Relaxed surfaces of SiI3 (R-3)

Miller indices refer to the conventional cell with roughly a = 7.3 Å, c = 23.1 Å. A slab's termination, or an adsorbate's site, needn't be the most stable one. Unless it was free, the lattice is the bulk crystal's, which may come from another functional.

A (0001) slab (12 I and 4 Si atoms), relaxed in r2SCAN:
16
Lattice="7.3909 0 0 -3.6954 6.4007 0 0 0 25.7944" pbc="T T F"
I -1.114 2.042 7.14
I 2.484 4.415 7.14
I -1.37 6.345 7.14
Si 0 0 7.895
Si 0 0 10.245
I 5.065 0.056 11.001
I 1.211 1.986 11.001
I 4.81 4.359 11.001
I -1.211 2.281 14.793
I 2.326 4.211 14.793
I -1.114 6.309 14.793
Si 0 4.267 15.55
Si 0 4.267 17.899
I 1.114 2.225 18.654
I -2.326 4.323 18.654
I 1.211 6.253 18.654

A (10-17) slab (24 I and 8 Si atoms), relaxed in r2SCAN:
32
Lattice="7.3909 0 0 -3.6954 16.7817 0 0 0 28.2848" pbc="T T F"
I -2.545 15.884 7.108
I 5.037 0.825 8.072
Si -0.023 0.511 8.726
I 1.115 2.662 8.975
I 4.851 4.82 9.997
I 2.599 14.051 10.602
Si 3.705 16.221 10.817
I 1.354 6.579 10.949
I -1.357 15.942 11.503
Si 3.687 6.25 11.604
I 4.831 8.397 11.856
I 6.191 0.867 12.393
I 1.155 10.503 12.991
I 2.583 3.011 13.431
Si 3.717 5.163 13.686
I -2.352 12.237 13.937
I 6.048 4.852 14.348
Si -0.021 11.926 14.599
I 1.113 14.078 14.853
I 2.54 6.586 15.294
I -2.496 16.222 15.892
I -1.135 8.692 16.429
Si 0.008 10.839 16.681
I 5.052 1.147 16.781
I 2.341 10.51 17.336
Si -0.01 0.868 17.468
I 1.096 3.038 17.683
I -1.155 12.269 18.288
I 2.58 14.427 19.31
Si 3.718 16.578 19.559
I -1.341 16.264 20.213
I 6.24 1.205 21.177

A (01-15) slab (18 I and 6 Si atoms), relaxed in r2SCAN:
24
Lattice="7.3909 0 0 3.6954 13.1292 0 0 0 27.2604" pbc="T T F"
I 2.622 0.75 7.113
I 9.769 12.248 8.383
Si 7.437 12.706 8.942
I 6.248 10.639 9.491
I 4.905 3.019 10.348
Si 3.704 0.948 10.849
I 2.522 8.672 10.889
I 1.374 1.417 11.414
I 5.996 7.012 12.061
Si 3.676 7.483 12.687
I 8.512 12.859 12.656
I 2.491 5.432 13.284
I 4.9 10.934 13.977
I 6.27 3.507 14.605
Si 3.715 8.883 14.573
I 8.785 9.354 15.199
I 2.321 1.819 15.847
Si 7.383 2.289 16.411
I 4.869 7.694 16.371
I 6.182 0.218 16.912
I 8.534 5.727 17.77
Si 7.345 3.66 18.318
I 5.012 4.118 18.877
I 1.074 2.487 20.147

A (10-14) slab (18 I and 6 Si atoms), relaxed in r2SCAN:
24
Lattice="7.3909 0 0 0 11.4632 0 0 0 28.3532" pbc="T T F"
I 1.153 11.326 7.099
I 5.04 1.277 8.481
Si 7.371 0.798 9.029
I 1.12 2.807 9.835
I 6.292 8.642 9.991
Si 0.012 10.678 10.766
I 4.843 4.608 11.387
I 2.34 10.224 11.352
I 6.198 0.183 12.662
I 1.335 6.023 12.763
Si 3.671 5.562 13.314
I 4.798 7.58 14.112
I 2.593 1.951 14.241
Si 3.72 3.969 15.039
I 6.056 3.508 15.59
I 1.193 9.348 15.691
I 2.547 4.922 16.966
I 5.051 10.769 17.001
Si 7.379 10.316 17.588
I 1.099 0.888 18.362
I 6.271 6.724 18.519
Si 0.02 8.733 19.324
I 2.351 8.253 19.872
I 6.238 9.667 21.255
